Relaxed structures from a DFT study of the reaction Si-CH3 + NH3 → Si-NH2 + CH4 of one molecule with one Si-CH3 bond in organosilicate glass (SiCOH) with one methyl group to each Si (modelled as Si22C22O33H66)

They can include metastable forms, forms that only their symmetry keeps from distorting, and reference structures, such as a clean host or a free molecule. Many lattices were held, and may come from another functional. Learned potentials proposed many of the starting structures, and made any amorphous part.

A cell of the film with the gas or its products, at a minimum along the reaction's path (22 C, 69 H, 1 N, 33 O and 22 Si atoms), relaxed in r2SCAN+rVV10:
147
Lattice="11.7805 -0.0868 0.4694 -0.0951 12.0112 -0.5051 0.4679 -0.5009 11.1745" pbc="T T T"
O 0.8 10.705 0.199
H 9.9 3.27 0.258
C 10.335 0.057 0.485
H 10.719 1.081 0.543
Si 2.586 5.636 0.607
H 7.94 9.248 0.569
Si 2.367 10.783 0.635
H 11.2 4.182 0.667
C 8.799 8.672 0.931
O 7.617 2.758 0.998
O 2.936 7.177 0.957
H 5.517 8.954 0.995
H 7.295 11.772 0.993
H 9.883 11.778 0.974
H 2.809 1.212 1.087
H 8.41 7.787 1.444
H 9.019 5.374 1.72
H 9.325 9.291 1.659
C 3.014 0.4 1.788
O 2.619 9.659 1.783
H 4.1 0.34 1.904
H 2.276 3.568 1.909
H 5.725 7.474 1.94
C 5.242 8.459 1.932
H 0.659 1.506 1.959
C 2.48 4.617 2.136
Si 3.407 8.263 2.085
H 6.068 0.654 2.239
H 6.28 10.991 2.226
C 6.852 -0.082 2.44
Si 7.848 3.322 2.514
H 5.813 4.663 2.498
H 10.104 4.304 2.62
C 9.086 4.701 2.582
H 0.304 3.076 2.694
H 3.432 4.652 2.676
H 2.587 0.652 2.76
H 1.699 4.975 2.815
H 5.66 9.037 2.764
H 10.788 1.836 2.881
H 11.222 9.069 2.987
C 11.835 1.925 3.182
H 5.466 3.072 3.189
C 6.205 3.882 3.163
O 8.468 2.067 3.369
O 9.186 11.572 3.351
H 8.93 5.295 3.49
Si 7.995 0.553 3.729
H 9.73 8.466 3.741
C 2.934 7.712 3.786
H 1.85 7.591 3.882
C 10.613 9.092 3.898
H 3.409 6.761 4.047
H 6.292 4.293 4.172
H 3.382 11.138 4.154
Si 0.221 1.344 4.407
Si 10.208 10.822 4.383
O 11.595 11.663 4.436
H 4.639 0.449 4.483
H 3.254 8.453 4.528
H 11.2 8.641 4.706
H 0.299 4.89 4.777
H 7.417 8.83 4.787
O 1.704 1.56 5.034
C 4.02 -0.092 5.205
O 7.251 0.636 5.178
H 4.06 4.917 5.211
H 1.33 9.902 5.31
H 6.531 10.274 5.295
H 4.591 11.44 5.423
H 1.559 5.809 5.613
H 1.523 4.037 5.73
C 0.903 4.937 5.69
C 7.067 9.393 5.661
O 10.897 2.022 5.785
O 9.503 10.863 5.859
Si 2.833 1.017 6.073
C 4.395 5.017 6.247
H 7.74 6.453 6.154
H 6.36 8.757 6.202
O 6.119 2.78 6.255
H 5.281 5.66 6.264
C 1.149 9.589 6.343
Si 7.136 1.549 6.503
H 1.511 8.563 6.451
O 3.54 2.342 6.689
Si 8.501 9.903 6.711
H 3.599 5.513 6.811
O 8.559 2.132 6.96
Si 4.766 3.364 6.96
H 11.845 9.488 6.969
Si 10.158 2.282 7.199
H 8.207 5.082 7.168
C 7.963 6.147 7.182
O 9.373 8.622 7.175
O 2.125 0.227 7.304
O 10.801 6.45 7.483
Si 1.938 10.777 7.514
O 10.416 3.841 7.592
Si 11.549 5.004 7.594
O 6.5 0.617 7.669
H 7.058 6.281 7.783
Si 9.37 7.141 7.843
H 5.065 7.873 7.853
O 3.45 10.299 7.917
O 8.014 10.72 8.039
H 10.678 0.118 8.191
H 1.523 7.875 8.403
C 10.765 1.16 8.512
O 5.031 3.479 8.556
O 0.549 4.993 8.557
H 11.82 1.344 8.738
H 7.637 3.78 8.783
H 2.927 6.847 8.763
C 5.344 8.314 8.814
H 6.434 8.426 8.84
O 1.066 10.969 8.865
Si 7.009 -0.182 8.988
Si 4.512 9.944 9.098
H 2.36 2.45 9.18
C 2.024 7.3 9.185
O 5.635 11.127 9.16
H 10.193 1.268 9.436
O 9.29 7.325 9.456
H 5.068 7.599 9.597
H 3.263 1.051 9.756
C 8.007 3.747 9.808
H 9.1 3.782 9.778
Si 0.909 5.983 9.809
O 7.691 0.851 10.025
C 3.006 2.09 9.988
H 2.328 7.985 9.979
Si 4.517 3.139 10.064
O 11.262 8.975 10.199
H 7.662 4.662 10.309
H 11.593 3 10.373
O 3.761 9.916 10.525
Si 11.989 10.377 10.618
Si 7.36 2.294 10.726
Si 10.315 7.736 10.66
O 4.226 4.565 10.804
H 2.399 2.102 10.899
O 5.736 2.411 10.871
O 11.309 6.469 10.935
H 9.951 -0.455 10.972
O 1.643 5.102 10.965
N 11.381 2.835 11.355

A cell of the film with the gas or its products, at a minimum along the reaction's path (22 C, 69 H, 1 N, 33 O and 22 Si atoms), relaxed in r2SCAN+rVV10:
147
Lattice="11.7805 -0.0868 0.4694 -0.0951 12.0112 -0.5051 0.4679 -0.5009 11.1745" pbc="T T T"
O 1.144 5.518 0.04
O 0.897 10.939 0.189
C 6.633 6.531 0.279
C 10.415 0.195 0.407
H 10.772 1.229 0.374
H 5.575 6.293 0.388
Si 2.662 5.461 0.643
H 8.06 9.396 0.616
Si 2.455 10.686 0.574
H 7.503 11.726 0.845
O 7.749 2.609 0.855
O 3.159 6.964 1.002
C 8.977 8.937 0.999
H 3.488 0.946 1.116
H 7.093 6.614 1.264
H 10.102 -0.014 1.434
H 10.436 3.921 1.523
H 9.308 5.277 1.478
H 5.534 8.885 1.47
H 8.686 8.107 1.646
O 2.46 9.435 1.609
H 9.489 9.683 1.609
H 4.255 11.839 1.661
C 3.353 0.139 1.843
C 6.966 11.838 1.791
H 0.859 1.335 1.946
H 2.603 3.321 1.886
H 6.246 0.534 2.112
C 2.769 4.375 2.127
C 9.61 4.4 2.061
Si 3.279 8.127 2.146
H 6.537 10.872 2.071
Si 8.196 3.237 2.295
C 5.055 8.575 2.404
H 3.779 4.456 2.547
H 6.292 4.796 2.468
H 0.486 2.95 2.593
H 2.83 0.53 2.718
C 0.24 1.887 2.658
H 10.975 1.69 2.833
H 5.624 7.728 2.803
H 2.057 4.657 2.908
H 10.003 4.751 3.022
H 11.405 9.046 2.976
C 6.716 4.009 3.102
H 5.132 9.396 3.126
O 8.7 1.968 3.213
H 5.938 3.255 3.273
O 9.347 11.512 3.316
Si 8.163 0.485 3.604
H 1.464 7.312 3.639
C 2.532 7.534 3.732
H 9.887 8.439 3.668
C 10.77 9.051 3.869
H 6.97 4.44 4.076
H 3.04 6.624 4.068
H 3.526 10.941 4.203
Si 0.421 1.292 4.38
Si 10.332 10.763 4.38
H 4.861 0.176 4.482
H 2.654 8.281 4.523
O 11.69 11.644 4.512
H 11.323 8.575 4.685
H 7.514 8.653 4.707
C 4.103 11.724 4.712
O 1.955 1.439 4.894
O 7.339 0.584 5.011
H 0.686 4.784 5.113
H 4.23 4.808 5.073
H 6.689 10.158 5.123
H 1.262 9.748 5.339
C 7.16 9.264 5.546
H 4.722 11.252 5.48
O 11.228 2.095 5.794
O 9.567 10.747 5.828
Si 3.029 0.903 5.99
H 5.537 5.505 6.048
C 1.131 4.846 6.112
C 4.612 4.924 6.093
H 1.765 5.739 6.136
H 6.39 8.693 6.074
O 6.33 2.715 6.204
H 1.761 3.963 6.252
Si 7.31 1.443 6.378
C 0.97 9.615 6.385
O 3.751 2.226 6.593
H 1.089 8.559 6.645
Si 8.564 9.752 6.642
O 8.779 1.966 6.728
H 3.88 5.494 6.67
H 7.441 6.518 6.691
Si 4.949 3.284 6.855
H 11.685 9.76 6.927
Si 10.325 2.207 7.133
O 9.43 8.471 7.115
O 2.247 0.164 7.206
H 8.304 5.056 7.182
C 7.987 6.049 7.516
Si 1.936 10.75 7.456
O 6.694 0.514 7.556
O 10.437 3.752 7.641
O 10.855 6.346 7.614
H 5.064 7.711 7.739
Si 11.573 4.899 7.829
O 3.388 10.091 7.808
Si 9.45 7.089 7.969
O 8.037 10.525 7.98
H 10.851 0.031 8.134
H 7.292 5.932 8.353
H 1.647 7.585 8.428
C 10.863 1.073 8.464
O 5.159 3.436 8.46
C 5.332 8.161 8.7
H 6.42 8.289 8.724
H 11.877 1.308 8.803
H 7.606 3.642 8.816
H 2.947 6.436 8.816
O 1.161 11.099 8.834
Si 7.041 -0.355 8.884
O 5.586 10.988 8.919
Si 4.489 9.784 8.966
H 2.448 2.175 9.18
C 2.115 7.014 9.235
H 10.189 1.158 9.32
O 12.11 4.766 9.365
H 9.12 3.44 9.488
H 5.068 7.446 9.485
H 3.561 0.855 9.552
N 8.126 3.3 9.614
O 9.462 7.444 9.552
C 3.22 1.841 9.881
Si 4.615 3.038 9.946
O 7.65 0.584 10.042
Si 0.899 5.884 10.03
H 2.531 7.723 9.955
O 11.441 9.072 10.22
O 3.773 9.795 10.417
Si 7.465 2.111 10.611
Si 12.098 10.515 10.594
O 4.137 4.418 10.657
O 5.871 2.404 10.77
Si 10.471 7.878 10.756
H 10.007 -0.386 10.932
H 2.744 1.725 10.861
H 7.597 5.245 10.881
H 7.209 6.982 10.932
O 11.424 6.611 11.146

A cell of the film after the reaction, with the volatile product taken out (21 C, 65 H, 1 N, 33 O and 22 Si atoms), relaxed in r2SCAN+rVV10:
142
Lattice="11.7805 -0.0868 0.4694 -0.0951 12.0112 -0.5051 0.4679 -0.5009 11.1745" pbc="T T T"
O 1.165 5.462 -0.043
O 0.909 10.619 0.226
C 10.529 0.1 0.512
H 10.97 1.101 0.509
Si 2.642 5.555 0.65
H 7.965 9.221 0.615
Si 2.496 10.683 0.599
H 2.835 1.105 0.893
H 5.582 8.78 0.939
O 7.447 2.519 1.003
O 2.918 7.108 1.014
C 8.841 8.691 1.001
H 7.356 11.636 0.96
H 10.352 3.6 1.191
H 9.314 5.029 1.173
H 10.2 -0.118 1.534
H 8.481 7.809 1.541
C 3.158 0.346 1.611
H 4.253 0.35 1.602
H 9.342 9.352 1.709
C 9.639 4.181 1.787
H 5.751 7.274 1.845
O 2.772 9.624 1.799
H 2.607 3.439 1.939
C 5.324 8.283 1.88
C 6.871 11.766 1.933
H 0.826 1.45 2.058
Si 3.488 8.186 2.105
C 2.774 4.498 2.155
H 6.142 0.459 2.294
Si 8.179 3.176 2.306
H 6.456 10.807 2.253
H 2.823 0.635 2.61
H 3.792 4.588 2.553
H 10.183 4.586 2.647
H 6.566 5.006 2.638
H 5.812 8.821 2.7
C 0.204 1.973 2.786
H 0.478 3.031 2.783
H 10.943 1.813 2.935
H 2.078 4.8 2.943
H 11.366 8.992 2.97
O 8.673 1.906 3.224
C 6.929 4.17 3.248
O 9.314 11.444 3.347
H 6.069 3.548 3.52
Si 8.139 0.438 3.673
H 9.887 8.369 3.728
C 3.034 7.682 3.827
H 1.95 7.568 3.939
C 10.767 8.998 3.888
H 3.506 6.733 4.099
H 3.464 11.062 4.108
H 7.344 4.573 4.178
H 4.733 0.362 4.44
Si 10.335 10.715 4.393
Si 0.334 1.27 4.473
O 11.701 11.591 4.466
H 3.369 8.432 4.554
H 11.361 8.539 4.684
H 7.553 8.701 4.74
H 0.536 4.735 5.008
H 4.138 4.718 5.019
O 7.384 0.588 5.11
O 1.822 1.474 5.086
C 4.127 -0.189 5.165
H 6.661 10.155 5.209
H 1.405 9.737 5.322
H 4.712 11.315 5.351
C 7.181 9.274 5.598
O 11.019 1.933 5.872
H 5.469 5.473 5.913
O 9.619 10.729 5.866
C 1.044 4.802 5.977
C 4.544 4.898 6.019
H 1.687 5.688 5.953
Si 2.973 0.91 6.087
H 1.674 3.915 6.087
H 6.452 8.648 6.123
O 6.258 2.698 6.238
H 7.798 6.26 6.299
C 1.098 9.542 6.354
Si 7.232 1.431 6.474
H 3.825 5.508 6.572
H 1.251 8.479 6.559
O 3.693 2.232 6.697
Si 8.583 9.781 6.693
Si 4.89 3.309 6.876
H 11.804 9.652 6.893
O 8.651 1.948 7.005
O 9.42 8.493 7.201
O 2.287 0.103 7.321
Si 10.231 2.175 7.264
C 8.022 6.011 7.344
H 8.281 4.948 7.373
Si 2.005 10.65 7.506
O 6.536 0.471 7.584
O 10.396 3.75 7.643
O 10.858 6.341 7.584
Si 11.558 4.879 7.766
H 5.227 7.706 7.788
H 7.114 6.169 7.932
Si 9.431 7.047 7.938
O 3.477 10.038 7.859
O 8.061 10.609 7.998
H 10.711 0.066 8.427
H 1.539 7.605 8.418
O 5.106 3.57 8.469
C 10.856 1.131 8.633
H 11.924 1.299 8.807
O 0.392 4.82 8.802
H 2.911 6.535 8.773
C 5.414 8.119 8.785
Si 7.018 -0.322 8.92
H 6.496 8.234 8.913
O 1.189 10.891 8.888
Si 4.559 9.737 9.037
O 5.644 10.951 9.05
H 2.289 2.639 9.128
H 7.505 3.899 9.127
C 2.051 7.054 9.211
H 3.178 1.161 9.507
O 9.38 7.281 9.544
H 5.073 7.379 9.517
H 10.32 1.367 9.557
C 2.983 2.182 9.841
H 8.995 3.613 9.808
Si 4.529 3.179 9.947
N 7.993 3.503 9.922
H 2.429 7.775 9.94
O 7.633 0.706 9.995
Si 0.895 5.841 9.975
O 11.309 8.968 10.259
O 3.824 9.72 10.476
Si 12.109 10.332 10.65
Si 7.316 2.154 10.692
O 5.702 2.357 10.722
O 4.232 4.578 10.735
H 2.462 2.141 10.805
Si 10.379 7.726 10.757
H 10.117 -0.392 11.035
O 11.377 6.483 11.108

A cell of the film after the reaction, with the volatile product taken out (21 C, 65 H, 1 N, 33 O and 22 Si atoms), relaxed in r2SCAN+rVV10:
142
Lattice="11.7805 -0.0868 0.4694 -0.0951 12.0112 -0.5051 0.4679 -0.5009 11.1745" pbc="T T T"
O 1.157 5.449 -0.057
O 0.897 10.718 0.221
C 10.48 0.123 0.485
H 10.905 1.131 0.477
Si 2.636 5.518 0.634
H 7.924 9.151 0.62
Si 2.476 10.696 0.617
H 7.432 11.626 0.932
H 3.088 1.09 1.002
O 7.574 2.533 0.959
O 2.949 7.064 0.996
C 8.821 8.66 1.009
H 5.533 8.856 0.952
H 10.42 3.671 1.287
H 9.376 5.092 1.254
H 10.149 -0.094 1.506
H 8.496 7.767 1.553
C 3.211 0.293 1.74
H 9.292 9.345 1.716
O 2.677 9.568 1.768
H 4.286 0.171 1.902
H 2.572 3.408 1.935
C 9.68 4.235 1.864
H 5.775 7.38 1.891
C 5.285 8.36 1.896
C 6.909 11.809 1.875
H 0.829 1.419 2.029
C 2.748 4.467 2.144
Si 3.454 8.166 2.09
H 6.225 0.536 2.171
H 6.434 10.88 2.201
Si 8.214 3.201 2.303
H 6.537 4.984 2.542
H 3.763 4.55 2.552
H 2.766 0.607 2.686
H 0.473 3.007 2.738
H 5.719 8.941 2.716
C 0.207 1.947 2.754
H 10.188 4.625 2.754
H 10.946 1.778 2.909
H 2.047 4.781 2.923
H 11.337 9.005 2.943
O 8.688 1.937 3.241
C 6.894 4.165 3.179
O 9.318 11.462 3.335
H 6.038 3.522 3.417
Si 8.148 0.46 3.652
H 9.877 8.375 3.733
C 3.007 7.645 3.809
H 1.929 7.489 3.918
C 10.757 9.009 3.873
H 7.255 4.589 4.122
H 3.514 6.713 4.082
H 3.465 11.044 4.12
Si 10.329 10.724 4.385
H 4.772 0.314 4.489
Si 0.345 1.271 4.451
H 3.312 8.406 4.536
O 11.696 11.596 4.473
H 11.372 8.553 4.656
H 7.542 8.689 4.725
O 1.84 1.468 5.048
H 0.523 4.737 4.988
O 7.366 0.586 5.078
H 4.147 4.767 5.081
C 4.128 -0.22 5.194
H 6.664 10.159 5.171
H 1.409 9.731 5.31
H 4.675 11.27 5.405
C 7.169 9.275 5.574
O 11.046 1.961 5.848
H 1.676 5.7 5.92
O 9.601 10.734 5.852
C 1.036 4.813 5.954
H 5.449 5.504 6.033
Si 2.967 0.904 6.076
H 1.668 3.929 6.067
C 4.532 4.909 6.096
H 6.426 8.664 6.097
O 6.252 2.701 6.208
C 1.096 9.535 6.34
Si 7.232 1.438 6.439
H 7.701 6.328 6.358
H 1.268 8.476 6.552
O 3.688 2.224 6.689
H 3.793 5.48 6.663
Si 8.566 9.781 6.674
O 8.659 1.96 6.943
Si 4.892 3.29 6.887
H 11.798 9.624 6.868
Si 10.234 2.187 7.23
O 9.409 8.497 7.184
O 2.249 0.114 7.303
H 8.279 4.968 7.321
C 8 6.025 7.368
Si 1.975 10.664 7.496
O 6.549 0.486 7.564
O 10.393 3.759 7.627
O 10.847 6.349 7.569
Si 11.553 4.891 7.747
H 5.203 7.749 7.785
Si 9.424 7.058 7.935
O 3.449 10.07 7.87
H 7.13 6.13 8.024
O 8.039 10.6 7.982
H 10.708 0.068 8.376
H 1.548 7.631 8.439
O 5.137 3.492 8.484
C 10.841 1.131 8.597
H 11.905 1.304 8.789
O 0.395 4.835 8.78
H 2.919 6.559 8.796
C 5.395 8.158 8.782
Si 7.015 -0.311 8.903
H 6.478 8.276 8.901
O 1.14 10.906 8.864
Si 4.539 9.775 9.041
O 5.625 10.989 9.034
H 7.533 3.876 9.072
H 2.337 2.486 9.173
C 2.051 7.068 9.231
H 3.299 1.052 9.543
H 10.289 1.353 9.514
O 9.389 7.305 9.539
H 5.064 7.413 9.514
H 9.026 3.625 9.761
C 3.059 2.064 9.88
N 8.026 3.503 9.876
O 7.651 0.708 9.973
Si 4.564 3.122 9.968
Si 0.892 5.841 9.967
H 2.416 7.778 9.975
O 11.311 8.976 10.302
O 3.814 9.769 10.486
Si 12.082 10.368 10.646
Si 7.374 2.161 10.677
O 4.215 4.528 10.716
H 2.554 1.994 10.85
O 5.761 2.367 10.772
Si 10.376 7.727 10.767
H 10.072 -0.387 11.003
O 11.371 6.477 11.103

A cell of the film after the gas was taken out (22 C, 66 H, 33 O and 22 Si atoms), relaxed in r2SCAN+rVV10:
143
Lattice="11.7805 -0.0868 0.4694 -0.0951 12.0112 -0.5051 0.4679 -0.5009 11.1745" pbc="T T T"
O 0.99 5.525 -0.029
O 0.789 10.699 0.223
C 10.401 0.172 0.494
H 10.851 1.169 0.496
Si 2.373 10.773 0.605
Si 2.462 5.64 0.67
H 7.816 9.274 0.668
H 5.406 8.874 0.803
H 2.71 1.197 0.894
O 2.706 7.198 1.039
C 8.705 8.753 1.036
H 7.18 11.653 1.03
O 7.141 2.678 1.138
H 10.152 3.572 1.088
H 9.224 5.072 1.176
H 10.053 -0.04 1.511
C 3.03 0.439 1.613
H 4.124 0.444 1.608
H 5.57 7.306 1.596
H 8.364 7.868 1.584
C 9.521 4.183 1.743
C 5.191 8.327 1.727
H 9.211 9.419 1.737
O 2.659 9.72 1.809
H 0.705 1.524 2.047
H 2.462 3.525 1.964
C 6.705 11.826 2.001
Si 3.371 8.273 2.078
C 2.622 4.587 2.175
H 5.998 0.54 2.346
Si 8.045 3.262 2.369
H 6.262 10.89 2.35
H 5.763 8.789 2.538
H 2.693 0.73 2.611
H 10.15 4.525 2.573
H 3.647 4.686 2.553
H 0.341 3.102 2.769
H 10.816 1.877 2.906
H 6.652 5.231 2.882
H 1.938 4.883 2.976
H 11.192 9.023 3.022
O 8.542 1.955 3.229
C 11.853 1.956 3.237
C 6.962 4.33 3.428
O 9.164 11.5 3.385
Si 7.997 0.503 3.715
H 6.059 3.787 3.727
C 3.024 7.787 3.829
H 9.715 8.439 3.813
C 10.608 9.057 3.949
H 1.949 7.665 4.003
H 3.518 6.844 4.083
H 3.321 11.179 4.099
H 7.472 4.645 4.345
H 4.574 0.494 4.443
Si 10.209 10.791 4.422
O 11.586 11.653 4.433
Si 0.186 1.34 4.455
H 3.392 8.549 4.526
H 11.208 8.602 4.743
H 7.424 8.846 4.827
H 3.979 4.82 5.039
H 0.442 4.942 4.999
O 1.653 1.576 5.103
C 3.975 -0.072 5.163
O 7.261 0.688 5.157
H 1.306 9.844 5.306
H 6.559 10.317 5.293
H 4.565 11.434 5.345
C 7.07 9.432 5.684
O 10.827 1.967 5.83
H 5.354 5.543 5.896
O 9.531 10.856 5.912
C 0.941 4.967 5.976
C 4.414 4.996 6.028
H 1.599 5.842 5.987
Si 2.814 1.013 6.093
H 1.555 4.066 6.06
H 6.338 8.822 6.221
O 6.109 2.784 6.282
H 7.631 6.522 6.29
C 1.056 9.586 6.34
Si 7.096 1.531 6.519
H 1.328 8.54 6.503
H 3.726 5.63 6.592
O 3.532 2.337 6.699
Si 8.493 9.927 6.758
Si 4.733 3.407 6.896
H 11.751 9.58 6.923
O 8.509 2.059 7.059
Si 10.103 2.283 7.243
H 8.176 5.114 7.211
O 2.138 0.195 7.327
C 7.895 6.168 7.293
O 9.326 8.636 7.262
O 10.289 3.871 7.537
Si 1.898 10.735 7.506
O 6.413 0.57 7.638
O 10.731 6.463 7.618
Si 11.433 4.997 7.749
H 5.097 7.825 7.773
H 7.003 6.234 7.922
O 3.39 10.185 7.879
Si 9.3 7.167 7.955
O 7.995 10.769 8.066
H 10.636 0.215 8.447
H 1.376 7.678 8.436
O 4.911 3.673 8.488
C 10.765 1.286 8.63
H 11.832 1.473 8.785
H 2.752 6.611 8.792
C 5.286 8.217 8.777
H 7.663 3.767 8.892
H 6.369 8.306 8.913
O 1.05 10.934 8.874
Si 6.916 -0.197 8.982
Si 4.457 9.844 9.057
O 5.561 11.041 9.111
H 2.098 2.733 9.166
C 1.888 7.125 9.23
O 12.023 4.802 9.261
H 3.015 1.26 9.502
H 4.926 7.469 9.492
H 10.237 1.534 9.555
O 9.212 7.37 9.567
C 2.807 2.271 9.861
C 7.947 3.71 9.944
Si 4.346 3.278 9.964
H 9.039 3.662 9.996
Si 0.731 5.902 9.979
H 2.259 7.845 9.963
O 7.503 0.858 10.053
O 11.172 9.027 10.288
H 7.632 4.648 10.42
O 3.708 9.804 10.487
Si 11.98 10.394 10.65
O 5.512 2.458 10.749
H 2.299 2.199 10.83
Si 7.134 2.283 10.773
O 4.058 4.68 10.754
Si 10.225 7.795 10.776
H 10.002 -0.314 11.001
O 11.206 6.534 11.109

A cell of the film with the gas or its products, at a minimum along the reaction's path (22 C, 69 H, 1 N, 33 O and 22 Si atoms), relaxed in r2SCAN+rVV10:
147
Lattice="11.7805 -0.0868 0.4694 -0.0951 12.0112 -0.5051 0.4679 -0.5009 11.1745" pbc="T T T"
O 1.028 5.613 -0.124
O 0.801 10.758 0.191
C 10.411 0.22 0.49
H 10.871 1.211 0.514
Si 2.466 5.698 0.638
Si 2.377 10.819 0.601
H 10.236 3.298 0.721
H 7.836 9.284 0.66
H 9.522 4.912 0.833
H 5.433 8.963 0.878
H 2.825 1.258 0.999
O 2.779 7.252 0.97
C 8.74 8.775 1.006
H 7.351 11.747 0.984
O 7.171 2.841 1.166
C 9.779 4.016 1.41
H 10.066 -0.012 1.503
H 8.427 7.881 1.555
C 3.049 0.448 1.697
H 5.632 7.424 1.726
H 9.252 9.444 1.702
H 4.139 0.388 1.781
C 5.199 8.429 1.805
O 2.63 9.74 1.787
H 0.718 1.508 2.03
H 2.278 3.634 1.953
H 10.547 4.319 2.128
Si 3.369 8.31 2.067
H 6.099 0.579 2.248
C 2.447 4.692 2.17
Si 8.268 3.376 2.267
H 6.425 10.948 2.273
C 6.928 -0.107 2.441
H 5.029 2.807 2.473
H 5.701 8.94 2.634
H 2.653 0.7 2.683
H 3.409 4.756 2.689
H 7.324 5.6 2.722
C 0.107 2.025 2.771
H 0.359 3.087 2.751
H 1.668 5.026 2.863
H 10.841 1.84 2.953
H 11.169 9.092 3.058
O 8.614 2.072 3.206
C 7.551 4.714 3.328
O 9.229 11.636 3.419
N 4.768 2.894 3.456
H 3.868 2.429 3.565
Si 8.06 0.623 3.687
H 6.631 4.409 3.835
C 2.955 7.788 3.793
H 9.666 8.547 3.829
H 1.873 7.689 3.929
H 5.447 2.36 3.997
H 3.42 6.829 4.043
C 10.576 9.134 3.979
H 8.283 5.011 4.089
H 3.342 11.034 4.238
H 4.693 0.239 4.505
Si 0.304 1.357 4.462
H 3.318 8.527 4.516
Si 10.234 10.879 4.46
O 11.645 11.684 4.491
H 11.154 8.654 4.775
H 0.382 5 4.884
H 7.437 8.937 4.857
O 1.829 1.548 4.99
O 7.253 0.823 5.096
H 4.126 4.899 5.101
C 4.04 -0.215 5.254
H 1.275 9.919 5.299
H 6.612 10.444 5.279
H 4.573 11.299 5.494
C 7.087 9.552 5.696
C 0.926 5.045 5.835
H 1.584 5.918 5.798
O 11.049 2.048 5.901
H 1.547 4.146 5.905
O 9.544 10.966 5.942
Si 2.914 0.993 6.072
C 4.425 5.054 6.141
H 5.327 5.674 6.149
H 7.656 6.578 6.235
H 6.326 8.975 6.229
O 6.224 2.904 6.336
C 1.099 9.62 6.336
Si 7.185 1.619 6.501
H 1.463 8.596 6.457
O 3.663 2.309 6.642
H 3.635 5.591 6.672
Si 8.514 10.018 6.777
Si 4.796 3.437 6.924
O 8.641 2.085 6.965
H 11.797 9.522 6.972
Si 10.209 2.358 7.248
H 8.187 5.182 7.178
C 7.918 6.239 7.244
O 9.349 8.713 7.233
O 2.137 0.258 7.301
O 10.328 3.956 7.52
Si 1.912 10.8 7.493
O 6.529 0.652 7.63
O 10.759 6.549 7.558
Si 11.478 5.09 7.664
H 5.133 7.927 7.777
H 7.027 6.324 7.872
Si 9.322 7.235 7.906
O 3.409 10.28 7.885
O 8.035 10.826 8.114
H 1.427 7.824 8.406
H 10.694 0.316 8.506
O 4.928 3.615 8.533
C 10.799 1.391 8.687
O 0.354 4.996 8.677
H 2.813 6.774 8.768
C 5.333 8.33 8.774
H 11.853 1.591 8.902
H 7.569 3.797 8.854
H 6.418 8.432 8.893
O 1.05 11.008 8.85
Si 6.971 -0.111 8.999
Si 4.488 9.949 9.056
O 5.581 11.158 9.095
H 2.117 2.721 9.195
C 1.931 7.262 9.198
O 9.224 7.428 9.519
H 4.992 7.586 9.502
H 3.011 1.242 9.566
H 10.212 1.64 9.575
C 2.808 2.26 9.909
C 7.893 3.779 9.897
H 8.986 3.754 9.907
Si 0.785 6 9.891
Si 4.354 3.257 10.009
H 2.274 7.967 9.957
O 7.552 0.931 10.091
O 11.179 9.09 10.249
H 7.576 4.725 10.355
O 3.744 9.902 10.489
Si 11.986 10.452 10.623
Si 10.243 7.845 10.725
O 5.519 2.449 10.817
Si 7.148 2.357 10.796
O 4.087 4.666 10.785
H 2.285 2.207 10.87
H 10.011 -0.244 10.998
O 11.233 6.584 11.019
